Relaxed structures from a DFT study of Cr on Mo's site at the coherent twin boundary on (112) in Mo (Im-3m)

They can include metastable forms and reference structures, such as a clean host or a free molecule. Learned potentials proposed many of the starting structures, and made any amorphous part.

A guest at one site (CrMo167, net moment 1.5 μB), relaxed in r2SCAN with the slip held:
168
Lattice="0 -8.9119 0 8.1861 4.4559 0 0 0 36.1514" pbc="T T T"
Mo 0.908 -6.684 1.239
Mo 3.638 -6.684 1.24
Mo 0.909 -2.228 1.24
Mo 3.637 -2.228 1.239
Mo 6.366 -2.228 1.24
Mo 6.365 2.228 1.24
Mo 0 -4.456 2.527
Mo 2.728 -4.456 2.526
Mo 5.457 -4.455 2.526
Mo 0 0 2.527
Mo 2.728 0.001 2.526
Mo 5.457 -0.001 2.526
Mo 1.823 -6.684 3.82
Mo 1.825 -2.228 3.819
Mo 4.552 -2.228 3.818
Mo 7.282 -2.228 3.816
Mo 4.551 2.228 3.822
Mo 7.282 2.228 3.816
Mo 0.92 -4.456 5.098
Mo 3.648 -4.459 5.097
Mo 6.379 -4.454 5.097
Mo 0.92 0 5.098
Mo 3.648 0.003 5.097
Mo 6.379 -0.001 5.097
Mo 0.001 -6.684 6.394
Mo 2.713 -6.684 6.394
Mo 2.722 -2.228 6.382
Mo 5.452 -2.228 6.382
Mo 5.459 2.228 6.385
Mo 8.181 2.228 6.383
Mo 1.82 -4.463 7.641
Mo 4.551 -4.459 7.631
Mo 7.291 -4.444 7.644
Mo 1.82 0.007 7.641
Mo 4.551 0.003 7.631
Mo 7.291 -0.012 7.644
Cr 0.883 -6.684 8.986
Mo 3.624 -6.684 8.986
Mo 0.903 -2.228 8.986
Mo 3.641 -2.228 8.986
Mo 6.34 -2.228 8.986
Mo 6.359 2.228 8.986
Mo 1.82 -4.463 10.331
Mo 4.551 -4.459 10.341
Mo 7.291 -4.444 10.328
Mo 1.82 0.007 10.331
Mo 4.551 0.003 10.341
Mo 7.291 -0.012 10.328
Mo 0.001 -6.684 11.578
Mo 2.713 -6.684 11.578
Mo 2.722 -2.228 11.59
Mo 5.452 -2.228 11.59
Mo 5.459 2.228 11.586
Mo 8.181 2.228 11.589
Mo 0.92 -4.456 12.874
Mo 3.648 -4.459 12.875
Mo 6.379 -4.454 12.875
Mo 0.92 0 12.874
Mo 3.648 0.003 12.875
Mo 6.379 -0.001 12.875
Mo 4.551 2.228 14.15
Mo 1.823 -6.684 14.152
Mo 1.825 -2.228 14.153
Mo 4.552 -2.228 14.154
Mo 7.282 -2.228 14.156
Mo 7.282 2.228 14.156
Mo 0 -4.456 15.445
Mo 2.728 -4.456 15.446
Mo 5.457 -4.455 15.446
Mo 0 0 15.445
Mo 2.728 0.001 15.446
Mo 5.457 -0.001 15.446
Mo 0.908 -6.684 16.733
Mo 3.638 -6.684 16.732
Mo 0.909 -2.228 16.732
Mo 3.637 -2.228 16.733
Mo 6.366 -2.228 16.732
Mo 6.365 2.228 16.732
Mo 1.818 -4.456 18.017
Mo 4.547 -4.456 18.018
Mo 7.276 -4.456 18.018
Mo 1.818 0 18.017
Mo 4.547 0 18.018
Mo 7.276 0 18.018
Mo 0 -6.684 19.303
Mo 2.728 -6.684 19.303
Mo 0 -2.228 19.303
Mo 2.728 -2.228 19.304
Mo 5.457 -2.228 19.303
Mo 5.457 2.228 19.304
Mo 0.91 -4.456 20.591
Mo 3.638 -4.456 20.591
Mo 6.367 -4.456 20.591
Mo 0.91 0 20.591
Mo 3.638 0 20.591
Mo 6.367 0 20.591
Mo 1.814 -6.684 21.882
Mo 1.813 -2.228 21.882
Mo 4.542 -2.228 21.882
Mo 7.271 -2.228 21.882
Mo 4.542 2.228 21.882
Mo 7.271 2.228 21.882
Mo 2.719 -4.456 23.162
Mo 5.447 -4.456 23.162
Mo 8.176 -4.456 23.162
Mo 2.719 0 23.162
Mo 5.447 0 23.162
Mo 8.176 0 23.162
Mo 0.915 -6.684 24.45
Mo 3.644 -6.684 24.45
Mo 0.916 -2.228 24.45
Mo 3.644 -2.228 24.45
Mo 6.373 -2.228 24.45
Mo 6.373 2.228 24.45
Mo 1.815 -4.456 25.704
Mo 4.544 -4.456 25.704
Mo 7.272 -4.456 25.704
Mo 1.815 0 25.704
Mo 4.544 0 25.704
Mo 7.272 0 25.704
Mo 0.013 -6.684 27.062
Mo 2.743 -6.684 27.062
Mo 0.013 -2.228 27.062
Mo 2.742 -2.228 27.062
Mo 5.47 -2.228 27.062
Mo 5.471 2.228 27.062
Mo 1.815 -4.456 28.419
Mo 4.544 -4.456 28.419
Mo 7.272 -4.456 28.419
Mo 1.815 0 28.419
Mo 4.544 0 28.419
Mo 7.272 0 28.419
Mo 0.915 -6.684 29.673
Mo 3.644 -6.684 29.673
Mo 0.916 -2.228 29.674
Mo 3.644 -2.228 29.674
Mo 6.373 -2.228 29.674
Mo 6.373 2.228 29.674
Mo 2.719 -4.456 30.961
Mo 5.447 -4.456 30.961
Mo 8.176 -4.456 30.961
Mo 2.719 0 30.961
Mo 5.447 0 30.961
Mo 8.176 0 30.961
Mo 1.814 -6.684 32.241
Mo 1.813 -2.228 32.241
Mo 4.542 -2.228 32.241
Mo 7.271 -2.228 32.241
Mo 4.542 2.228 32.242
Mo 7.271 2.228 32.241
Mo 0.91 -4.456 33.533
Mo 3.638 -4.456 33.533
Mo 6.367 -4.456 33.532
Mo 0.91 0 33.533
Mo 3.638 0 33.533
Mo 6.367 0 33.532
Mo 0 -6.684 34.821
Mo 2.728 -6.684 34.82
Mo 0 -2.228 34.82
Mo 2.728 -2.228 34.82
Mo 5.457 -2.228 34.82
Mo 5.457 2.228 34.82
Mo 1.818 -4.456 36.106
Mo 4.547 -4.456 36.105
Mo 7.276 -4.456 36.105
Mo 1.818 0 36.106
Mo 4.547 0 36.105
Mo 7.276 0 36.105

A guest at one site (CrMo167), relaxed in r2SCAN with the slip held:
168
Lattice="0 -8.9119 0 8.1861 4.4559 0 0 0 36.1514" pbc="T T T"
Mo 0.91 -6.684 1.243
Mo 3.639 -6.684 1.244
Mo 0.91 -2.228 1.243
Mo 3.639 -2.228 1.244
Mo 6.366 -2.228 1.245
Mo 6.366 2.228 1.245
Mo 0 -4.456 2.532
Mo 2.729 -4.456 2.532
Mo 5.459 -4.456 2.531
Mo 0.001 0 2.531
Mo 2.728 0 2.533
Mo 5.458 0 2.533
Mo 1.826 -6.685 3.823
Mo 1.826 -2.227 3.823
Mo 4.553 -2.229 3.825
Mo 7.285 -2.229 3.823
Mo 4.553 2.229 3.825
Mo 7.285 2.229 3.823
Mo 0.923 -4.456 5.103
Mo 3.651 -4.456 5.1
Mo 6.381 -4.456 5.102
Mo 0.931 0 5.119
Mo 3.644 0 5.106
Mo 6.376 0 5.107
Mo 0.003 -6.694 6.386
Mo 2.714 -6.705 6.395
Mo 0.003 -2.218 6.386
Mo 2.714 -2.207 6.395
Mo 5.454 -2.229 6.388
Mo 5.454 2.229 6.388
Mo 1.818 -4.456 7.63
Mo 4.555 -4.456 7.634
Mo 7.329 -4.456 7.638
Cr 1.823 0 7.572
Mo 4.509 0 7.643
Mo 7.277 0 7.641
Mo 0.906 -6.714 8.969
Mo 3.619 -6.694 8.969
Mo 0.906 -2.198 8.969
Mo 3.619 -2.218 8.969
Mo 6.357 -2.231 8.983
Mo 6.357 2.231 8.983
Mo 1.818 0 10.249
Mo 1.824 -4.456 10.33
Mo 4.542 -4.456 10.342
Mo 7.266 -4.456 10.344
Mo 4.569 0 10.341
Mo 7.293 0 10.336
Mo -0.001 -6.689 11.581
Mo 2.72 -6.693 11.581
Mo -0.001 -2.223 11.581
Mo 2.72 -2.219 11.581
Mo 5.45 -2.227 11.588
Mo 5.45 2.227 11.588
Mo 0.923 -4.456 12.872
Mo 3.645 -4.456 12.873
Mo 6.375 -4.456 12.876
Mo 0.918 0 12.865
Mo 3.639 0 12.86
Mo 6.382 0 12.874
Mo 1.824 -6.685 14.15
Mo 1.824 -2.227 14.15
Mo 4.553 -2.226 14.152
Mo 7.282 -2.228 14.152
Mo 4.553 2.226 14.152
Mo 7.282 2.228 14.152
Mo 0 -4.456 15.444
Mo 2.728 -4.456 15.443
Mo 5.456 -4.456 15.443
Mo 0 0 15.441
Mo 2.727 0 15.442
Mo 5.454 0 15.441
Mo 0.909 -6.684 16.73
Mo 3.637 -6.684 16.731
Mo 0.909 -2.228 16.73
Mo 3.637 -2.228 16.731
Mo 6.367 -2.228 16.731
Mo 6.367 2.228 16.731
Mo 1.819 -4.456 18.017
Mo 4.548 -4.456 18.016
Mo 7.276 -4.456 18.017
Mo 1.819 0 18.015
Mo 4.548 0 18.016
Mo 7.276 0 18.016
Mo 0.001 -6.684 19.302
Mo 2.729 -6.684 19.302
Mo 0.001 -2.228 19.302
Mo 2.729 -2.228 19.302
Mo 5.458 -2.228 19.302
Mo 5.458 2.228 19.302
Mo 0.91 -4.456 20.59
Mo 3.639 -4.456 20.59
Mo 6.368 -4.456 20.59
Mo 0.911 0 20.59
Mo 3.639 0 20.589
Mo 6.368 0 20.59
Mo 1.814 -6.684 21.882
Mo 1.814 -2.228 21.882
Mo 4.543 -2.228 21.881
Mo 7.271 -2.228 21.882
Mo 4.543 2.228 21.881
Mo 7.271 2.228 21.882
Mo 2.719 -4.456 23.162
Mo 5.448 -4.456 23.162
Mo 8.176 -4.456 23.162
Mo 2.719 0 23.162
Mo 5.448 0 23.162
Mo 8.177 0 23.162
Mo 0.916 -6.684 24.45
Mo 0.916 -2.228 24.45
Mo 3.644 -6.684 24.451
Mo 3.644 -2.228 24.451
Mo 6.373 -2.228 24.45
Mo 6.373 2.228 24.45
Mo 1.814 -4.456 25.705
Mo 4.544 -4.456 25.706
Mo 7.272 -4.456 25.705
Mo 1.814 0 25.705
Mo 4.544 0 25.705
Mo 7.272 0 25.705
Mo 0.011 -6.684 27.063
Mo 2.739 -6.684 27.063
Mo 0.011 -2.228 27.063
Mo 2.739 -2.228 27.063
Mo 5.468 -2.228 27.063
Mo 5.468 2.228 27.063
Mo 1.813 -4.456 28.421
Mo 4.542 -4.456 28.422
Mo 7.27 -4.456 28.421
Mo 1.813 0 28.421
Mo 4.541 0 28.421
Mo 7.27 0 28.421
Mo 0.914 -6.684 29.676
Mo 3.643 -6.684 29.676
Mo 0.914 -2.228 29.676
Mo 3.643 -2.228 29.676
Mo 6.371 -2.228 29.676
Mo 6.371 2.228 29.676
Mo 2.717 -4.456 30.964
Mo 5.446 -4.456 30.964
Mo 8.175 -4.456 30.964
Mo 2.717 0 30.964
Mo 5.446 0 30.964
Mo 8.175 0 30.964
Mo 1.813 -6.684 32.244
Mo 1.813 -2.228 32.244
Mo 4.541 -2.228 32.244
Mo 7.27 -2.228 32.244
Mo 4.541 2.228 32.244
Mo 7.27 2.228 32.244
Mo 0.91 -4.456 33.536
Mo 3.638 -4.456 33.536
Mo 6.367 -4.456 33.536
Mo 0.91 0 33.536
Mo 3.638 0 33.536
Mo 6.367 0 33.536
Mo 0 -6.684 34.824
Mo 2.729 -6.684 34.824
Mo 0 -2.228 34.824
Mo 2.729 -2.228 34.824
Mo 5.457 -2.228 34.824
Mo 5.457 2.228 34.824
Mo 1.819 -4.456 36.111
Mo 4.548 -4.456 36.11
Mo 7.277 -4.456 36.11
Mo 1.819 0 36.11
Mo 4.548 0 36.11
Mo 7.277 0 36.11

A guest at one site (CrMo167), relaxed in r2SCAN with the slip held:
168
Lattice="0 -8.9119 0 8.1861 4.4559 0 0 0 36.1514" pbc="T T T"
Mo 0.908 -6.684 1.245
Mo 3.637 -6.684 1.246
Mo 0.91 -2.228 1.243
Mo 3.639 -2.228 1.242
Mo 6.367 -2.228 1.243
Mo 6.367 2.228 1.243
Mo 0 -8.91 2.531
Mo 0 -4.458 2.531
Mo 2.728 -4.456 2.531
Mo 5.459 -4.454 2.53
Mo 2.728 0 2.531
Mo 5.459 -0.002 2.53
Mo 1.816 -6.684 3.83
Mo 1.825 -2.228 3.818
Mo 4.557 -2.228 3.82
Mo 7.292 -2.228 3.841
Mo 4.557 2.228 3.823
Mo 7.286 2.228 3.82
Mo 0.913 -4.475 5.102
Mo 3.648 -4.456 5.096
Mo 6.388 -4.443 5.1
Mo 0.913 0.019 5.102
Mo 3.648 0 5.096
Mo 6.388 -0.013 5.1
Mo 2.697 -6.684 6.377
Mo 2.72 -2.228 6.376
Mo 5.476 -2.228 6.376
Cr 8.18 -2.228 6.363
Mo 5.456 2.228 6.382
Mo 8.179 2.228 6.377
Mo 1.808 -4.471 7.619
Mo 4.553 -4.457 7.626
Mo 7.293 -4.427 7.61
Mo 1.808 0.015 7.619
Mo 4.553 0.001 7.626
Mo 7.293 -0.029 7.61
Mo 0.892 -6.684 8.952
Mo 3.627 -6.684 8.978
Mo 0.895 -2.228 8.974
Mo 3.626 -2.228 8.974
Mo 6.366 -2.228 8.963
Mo 6.358 2.228 8.981
Mo 1.824 -4.458 10.331
Mo 4.553 -4.455 10.336
Mo 7.281 -4.458 10.326
Mo 1.824 0.002 10.331
Mo 4.553 -0.001 10.336
Mo 7.281 0.002 10.326
Mo 2.721 -6.684 11.584
Mo 2.722 -2.228 11.587
Mo 5.452 -2.228 11.587
Mo 8.179 -2.228 11.579
Mo 5.452 2.228 11.587
Mo 8.181 2.228 11.586
Mo 0.918 -4.456 12.872
Mo 3.648 -4.456 12.874
Mo 6.378 -4.456 12.874
Mo 0.918 0 12.872
Mo 3.648 0 12.874
Mo 6.378 0 12.874
Mo 1.823 -6.684 14.152
Mo 1.824 -2.228 14.154
Mo 4.553 -2.228 14.154
Mo 7.282 -2.228 14.154
Mo 4.553 2.228 14.153
Mo 7.282 2.228 14.154
Mo 2.727 -4.456 15.445
Mo 5.456 -4.456 15.445
Mo 2.727 0 15.445
Mo 5.456 0 15.445
Mo 8.185 0 15.445
Mo 8.185 4.456 15.445
Mo 0.909 -6.684 16.733
Mo 3.637 -6.684 16.733
Mo 0.909 -2.228 16.733
Mo 3.638 -2.228 16.733
Mo 6.366 -2.228 16.733
Mo 6.366 2.228 16.733
Mo 1.819 -4.456 18.018
Mo 4.548 -4.456 18.018
Mo 7.276 -4.456 18.018
Mo 1.819 0 18.018
Mo 4.548 0 18.018
Mo 7.276 0 18.018
Mo 0 -6.684 19.304
Mo 2.729 -6.684 19.304
Mo 0 -2.228 19.304
Mo 2.729 -2.228 19.304
Mo 5.458 -2.228 19.304
Mo 5.458 2.228 19.304
Mo 0.911 -4.456 20.591
Mo 3.639 -4.456 20.592
Mo 6.368 -4.456 20.592
Mo 0.911 0 20.591
Mo 3.639 0 20.592
Mo 6.368 0 20.592
Mo 1.814 -6.684 21.883
Mo 1.814 -2.228 21.883
Mo 4.543 -2.228 21.883
Mo 7.272 -2.228 21.883
Mo 4.543 2.228 21.883
Mo 7.272 2.228 21.883
Mo 2.719 -4.456 23.163
Mo 5.448 -4.456 23.164
Mo 8.177 -4.456 23.164
Mo 2.719 0 23.163
Mo 5.448 0 23.164
Mo 8.177 0 23.164
Mo 0.916 -6.684 24.451
Mo 3.644 -6.684 24.451
Mo 0.916 -2.228 24.451
Mo 3.645 -2.228 24.451
Mo 6.373 -2.228 24.451
Mo 6.373 2.228 24.451
Mo 1.815 -4.456 25.706
Mo 4.544 -4.456 25.706
Mo 7.272 -4.456 25.706
Mo 1.815 0 25.706
Mo 4.544 0 25.706
Mo 7.272 0 25.706
Mo 0.011 -6.684 27.064
Mo 2.74 -6.684 27.064
Mo 0.011 -2.228 27.064
Mo 2.74 -2.228 27.064
Mo 5.468 -2.228 27.064
Mo 5.468 2.228 27.064
Mo 1.814 -4.456 28.422
Mo 4.542 -4.456 28.422
Mo 7.271 -4.456 28.422
Mo 1.814 0 28.422
Mo 4.542 0 28.422
Mo 7.271 0 28.422
Mo 0.915 -6.684 29.677
Mo 3.643 -6.684 29.677
Mo 0.915 -2.228 29.676
Mo 3.643 -2.228 29.676
Mo 6.372 -2.228 29.676
Mo 6.372 2.228 29.676
Mo 2.718 -4.456 30.964
Mo 5.447 -4.456 30.964
Mo 8.175 -4.456 30.964
Mo 2.718 0 30.964
Mo 5.447 0 30.964
Mo 8.175 0 30.964
Mo 1.813 -6.684 32.244
Mo 1.813 -2.228 32.244
Mo 4.542 -2.228 32.244
Mo 7.27 -2.228 32.244
Mo 4.542 2.228 32.244
Mo 7.271 2.228 32.244
Mo 0.91 -4.456 33.536
Mo 3.639 -4.456 33.536
Mo 6.367 -4.456 33.536
Mo 0.91 0 33.536
Mo 3.639 0 33.536
Mo 6.367 0 33.536
Mo 0 -6.684 34.824
Mo 2.729 -6.684 34.825
Mo 0 -2.228 34.824
Mo 2.729 -2.228 34.824
Mo 5.458 -2.228 34.825
Mo 5.457 2.228 34.825
Mo 1.819 -4.456 36.109
Mo 4.548 -4.456 36.11
Mo 7.277 -4.456 36.109
Mo 1.819 0 36.109
Mo 4.548 0 36.11
Mo 7.277 0 36.109

A guest at one site (CrMo167), relaxed in r2SCAN with the slip held:
168
Lattice="0 -8.9119 0 8.1861 4.4559 0 0 0 36.1514" pbc="T T T"
Cr 0.908 -6.684 1.231
Mo 3.611 -6.684 1.233
Mo 0.909 -2.228 1.233
Mo 3.635 -2.228 1.23
Mo 6.393 -2.228 1.232
Mo 6.369 2.228 1.235
Mo 0.007 -8.89 2.503
Mo 0.007 -4.477 2.503
Mo 2.716 -4.469 2.507
Mo 5.457 -4.456 2.513
Mo 2.716 0.013 2.507
Mo 5.457 0 2.513
Mo 1.814 -6.684 3.777
Mo 1.82 -2.228 3.8
Mo 4.549 -2.228 3.797
Mo 7.29 -2.228 3.787
Mo 4.548 2.228 3.8
Mo 7.281 2.228 3.802
Mo 0.918 -4.458 5.076
Mo 3.644 -4.458 5.078
Mo 6.377 -4.456 5.076
Mo 0.918 0.002 5.076
Mo 3.644 0.002 5.078
Mo 6.377 0 5.076
Mo 2.72 -6.684 6.364
Mo 2.721 -2.228 6.365
Mo 5.452 -2.228 6.361
Mo 8.18 -2.228 6.362
Mo 5.45 2.228 6.366
Mo 8.179 2.228 6.365
Mo 1.823 -4.456 7.619
Mo 4.552 -4.456 7.618
Mo 7.281 -4.456 7.619
Mo 1.823 0 7.619
Mo 4.552 0 7.618
Mo 7.281 0 7.619
Mo 0.899 -6.684 8.977
Mo 3.628 -6.684 8.976
Mo 0.9 -2.228 8.977
Mo 3.629 -2.228 8.976
Mo 6.357 -2.228 8.976
Mo 6.357 2.228 8.976
Mo 1.824 -4.456 10.335
Mo 4.553 -4.456 10.334
Mo 7.282 -4.456 10.335
Mo 1.824 0 10.335
Mo 4.553 0 10.334
Mo 7.282 0 10.335
Mo 2.723 -6.684 11.589
Mo 2.723 -2.228 11.589
Mo 5.452 -2.228 11.589
Mo 8.18 -2.228 11.589
Mo 5.451 2.228 11.589
Mo 8.18 2.228 11.589
Mo 0.92 -4.456 12.877
Mo 3.648 -4.456 12.877
Mo 6.377 -4.456 12.877
Mo 0.92 0 12.877
Mo 3.648 0 12.877
Mo 6.377 0 12.877
Mo 1.824 -6.684 14.158
Mo 1.824 -2.228 14.158
Mo 4.553 -2.228 14.158
Mo 7.282 -2.228 14.158
Mo 4.553 2.228 14.157
Mo 7.282 2.228 14.157
Mo 2.728 -4.456 15.449
Mo 5.456 -4.456 15.449
Mo 2.728 0 15.449
Mo 5.456 0 15.449
Mo 8.185 0 15.449
Mo 8.185 4.456 15.449
Mo 0.909 -6.684 16.737
Mo 3.638 -6.684 16.737
Mo 0.909 -2.228 16.737
Mo 3.638 -2.228 16.737
Mo 6.366 -2.228 16.737
Mo 6.366 2.228 16.737
Mo 1.819 -4.456 18.023
Mo 4.548 -4.456 18.023
Mo 7.277 -4.456 18.023
Mo 1.819 0 18.023
Mo 4.548 0 18.023
Mo 7.277 0 18.023
Mo 0 -6.684 19.308
Mo 2.729 -6.684 19.308
Mo 0.001 -2.228 19.308
Mo 2.729 -2.228 19.308
Mo 5.458 -2.228 19.308
Mo 5.458 2.228 19.308
Mo 0.91 -4.456 20.596
Mo 3.639 -4.456 20.596
Mo 6.368 -4.456 20.596
Mo 0.91 0 20.596
Mo 3.639 0 20.596
Mo 6.368 0 20.596
Mo 1.814 -6.684 21.888
Mo 1.814 -2.228 21.888
Mo 4.543 -2.228 21.888
Mo 7.271 -2.228 21.888
Mo 4.543 2.228 21.888
Mo 7.271 2.228 21.888
Mo 2.719 -4.456 23.168
Mo 5.447 -4.456 23.168
Mo 8.176 -4.456 23.168
Mo 2.719 0 23.168
Mo 5.447 0 23.168
Mo 8.176 0 23.168
Mo 0.915 -6.684 24.456
Mo 3.644 -6.684 24.456
Mo 0.915 -2.228 24.456
Mo 3.644 -2.228 24.456
Mo 6.373 -2.228 24.456
Mo 6.373 2.228 24.456
Mo 1.814 -4.456 25.711
Mo 4.543 -4.456 25.711
Mo 7.271 -4.456 25.711
Mo 1.814 0 25.711
Mo 4.543 0 25.711
Mo 7.271 0 25.711
Mo 0.01 -6.684 27.069
Mo 2.739 -6.684 27.069
Mo 0.01 -2.228 27.069
Mo 2.739 -2.228 27.069
Mo 5.467 -2.228 27.069
Mo 5.467 2.228 27.069
Mo 1.815 -4.456 28.427
Mo 4.543 -4.456 28.426
Mo 7.272 -4.456 28.426
Mo 1.815 0 28.427
Mo 4.543 0 28.426
Mo 7.272 0 28.426
Mo 0.916 -6.684 29.682
Mo 3.645 -6.684 29.682
Mo 0.916 -2.228 29.681
Mo 3.645 -2.228 29.681
Mo 6.374 -2.228 29.682
Mo 6.373 2.228 29.682
Mo 2.72 -4.456 30.969
Mo 5.448 -4.456 30.97
Mo 8.177 -4.456 30.969
Mo 2.72 0 30.969
Mo 5.448 0 30.97
Mo 8.177 0 30.969
Mo 1.816 -2.228 32.249
Mo 4.545 -2.228 32.249
Mo 7.274 -2.228 32.25
Mo 7.273 2.228 32.249
Mo 1.814 -6.684 32.251
Mo 4.542 2.228 32.252
Mo 0.912 -4.458 33.542
Mo 3.639 -4.456 33.541
Mo 6.372 -4.454 33.54
Mo 0.912 0.002 33.542
Mo 3.639 0 33.541
Mo 6.372 -0.002 33.54
Mo 0.011 -6.684 34.849
Mo 2.721 -6.684 34.838
Mo 0.005 -2.228 34.826
Mo 2.73 -2.228 34.823
Mo 5.462 -2.228 34.825
Mo 5.462 2.228 34.828
Mo 1.811 -4.477 36.116
Mo 4.547 -4.456 36.106
Mo 7.288 -4.443 36.111
Mo 1.811 0.021 36.116
Mo 4.547 0 36.106
Mo 7.288 -0.013 36.111

A guest at one site (CrMo167), relaxed in r2SCAN with the slip held:
168
Lattice="0 -8.9119 0 8.1861 4.4559 0 0 0 36.1514" pbc="T T T"
Mo 0.917 -6.705 1.216
Mo 3.626 -6.697 1.221
Mo 0.917 -2.207 1.216
Mo 3.626 -2.215 1.221
Mo 6.367 -2.228 1.226
Mo 6.367 2.228 1.226
Mo 2.723 -4.456 2.509
Mo 5.452 -4.456 2.506
Mo 0.008 0 2.497
Mo 2.717 0 2.487
Mo 5.452 0 2.509
Mo 8.184 0 2.511
Mo 1.822 -6.686 3.796
Mo 1.822 -2.226 3.796
Mo 4.549 -2.226 3.798
Mo 7.282 -2.228 3.797
Mo 4.549 2.226 3.798
Mo 7.282 2.228 3.797
Mo 0.917 -4.456 5.078
Mo 3.646 -4.456 5.078
Mo 6.377 -4.456 5.075
Mo 0.919 0 5.076
Mo 3.646 0 5.077
Mo 6.375 0 5.078
Mo 2.722 -6.684 6.365
Mo 2.722 -2.228 6.365
Mo 5.451 -2.228 6.365
Mo 8.179 -2.228 6.365
Mo 5.451 2.228 6.365
Mo 8.179 2.228 6.365
Mo 1.823 -4.456 7.62
Mo 4.552 -4.456 7.62
Mo 7.281 -4.456 7.619
Mo 1.823 0 7.619
Mo 4.552 0 7.62
Mo 7.281 0 7.62
Mo 0.9 -6.684 8.978
Mo 3.629 -6.684 8.978
Mo 0.9 -2.228 8.978
Mo 3.629 -2.228 8.978
Mo 6.357 -2.228 8.978
Mo 6.357 2.228 8.978
Mo 1.824 -4.456 10.336
Mo 4.553 -4.456 10.336
Mo 7.282 -4.456 10.336
Mo 1.824 0 10.335
Mo 4.553 0 10.336
Mo 7.282 0 10.336
Mo 2.723 -6.684 11.59
Mo 2.723 -2.228 11.59
Mo 5.452 -2.228 11.591
Mo 8.18 -2.228 11.59
Mo 5.452 2.228 11.591
Mo 8.18 2.228 11.59
Mo 0.92 -4.456 12.878
Mo 3.648 -4.456 12.878
Mo 6.377 -4.456 12.878
Mo 0.92 0 12.878
Mo 3.648 0 12.878
Mo 6.377 0 12.878
Mo 1.824 -6.684 14.159
Mo 1.824 -2.228 14.159
Mo 4.553 -2.228 14.159
Mo 7.282 -2.228 14.159
Mo 4.553 2.228 14.159
Mo 7.282 2.228 14.159
Mo 2.728 -4.456 15.451
Mo 5.456 -4.456 15.451
Mo 2.728 0 15.45
Mo 5.456 0 15.45
Mo 8.185 0 15.45
Mo 8.185 4.456 15.451
Mo 0.909 -6.684 16.738
Mo 3.638 -6.684 16.738
Mo 0.909 -2.228 16.738
Mo 3.638 -2.228 16.738
Mo 6.366 -2.228 16.738
Mo 6.366 2.228 16.738
Mo 1.819 -4.456 18.024
Mo 4.548 -4.456 18.024
Mo 7.277 -4.456 18.024
Mo 1.819 0 18.024
Mo 4.548 0 18.024
Mo 7.277 0 18.024
Mo 0.001 -6.684 19.309
Mo 2.729 -6.684 19.309
Mo 0.001 -2.228 19.309
Mo 2.729 -2.228 19.309
Mo 5.458 -2.228 19.309
Mo 5.458 2.228 19.309
Mo 0.91 -4.456 20.597
Mo 3.639 -4.456 20.597
Mo 6.368 -4.456 20.597
Mo 0.91 0 20.597
Mo 3.639 0 20.597
Mo 6.368 0 20.597
Mo 1.814 -6.684 21.889
Mo 1.814 -2.228 21.889
Mo 4.543 -2.228 21.889
Mo 7.271 -2.228 21.889
Mo 4.543 2.228 21.889
Mo 7.271 2.228 21.889
Mo 2.719 -4.456 23.169
Mo 5.447 -4.456 23.169
Mo 8.176 -4.456 23.169
Mo 2.719 0 23.169
Mo 5.447 0 23.169
Mo 8.176 0 23.169
Mo 0.915 -6.684 24.457
Mo 3.644 -6.684 24.457
Mo 0.915 -2.228 24.457
Mo 3.644 -2.228 24.457
Mo 6.373 -2.228 24.457
Mo 6.373 2.228 24.457
Mo 1.814 -4.456 25.712
Mo 4.542 -4.456 25.712
Mo 7.271 -4.456 25.712
Mo 1.814 0 25.712
Mo 4.543 0 25.712
Mo 7.271 0 25.712
Mo 0.01 -6.684 27.07
Mo 2.739 -6.684 27.07
Mo 0.01 -2.228 27.07
Mo 2.739 -2.228 27.07
Mo 5.467 -2.228 27.07
Mo 5.467 2.228 27.07
Mo 1.815 -4.456 28.428
Mo 4.544 -4.456 28.428
Mo 7.272 -4.456 28.428
Mo 1.815 0 28.428
Mo 4.543 0 28.428
Mo 7.272 0 28.428
Mo 0.917 -6.684 29.682
Mo 3.645 -6.684 29.683
Mo 0.917 -2.228 29.682
Mo 3.645 -2.228 29.683
Mo 6.374 -2.228 29.683
Mo 6.374 2.228 29.683
Mo 2.721 -4.456 30.97
Mo 5.45 -4.456 30.969
Mo 8.178 -4.456 30.971
Mo 2.719 0 30.972
Mo 5.447 0 30.973
Mo 8.178 0 30.97
Mo 7.275 -2.23 32.249
Mo 7.275 2.23 32.249
Mo 1.816 -6.686 32.251
Mo 1.816 -2.226 32.251
Mo 4.543 -2.228 32.251
Mo 4.543 2.228 32.251
Mo 0.915 -4.456 33.539
Mo 3.64 -4.456 33.537
Mo 6.373 -4.456 33.538
Mo 6.372 0 33.542
Mo 0.922 0 33.561
Mo 3.631 0 33.551
Mo 0.012 -6.697 34.827
Mo 2.722 -6.705 34.831
Mo 0.012 -2.215 34.827
Mo 2.722 -2.207 34.831
Mo 5.457 -2.228 34.822
Mo 5.457 2.228 34.822
Mo 1.819 -4.456 36.1
Mo 4.545 -4.456 36.097
Mo 7.303 -4.456 36.099
Cr 1.819 0 36.1
Mo 4.522 0 36.1
Mo 7.279 0 36.102
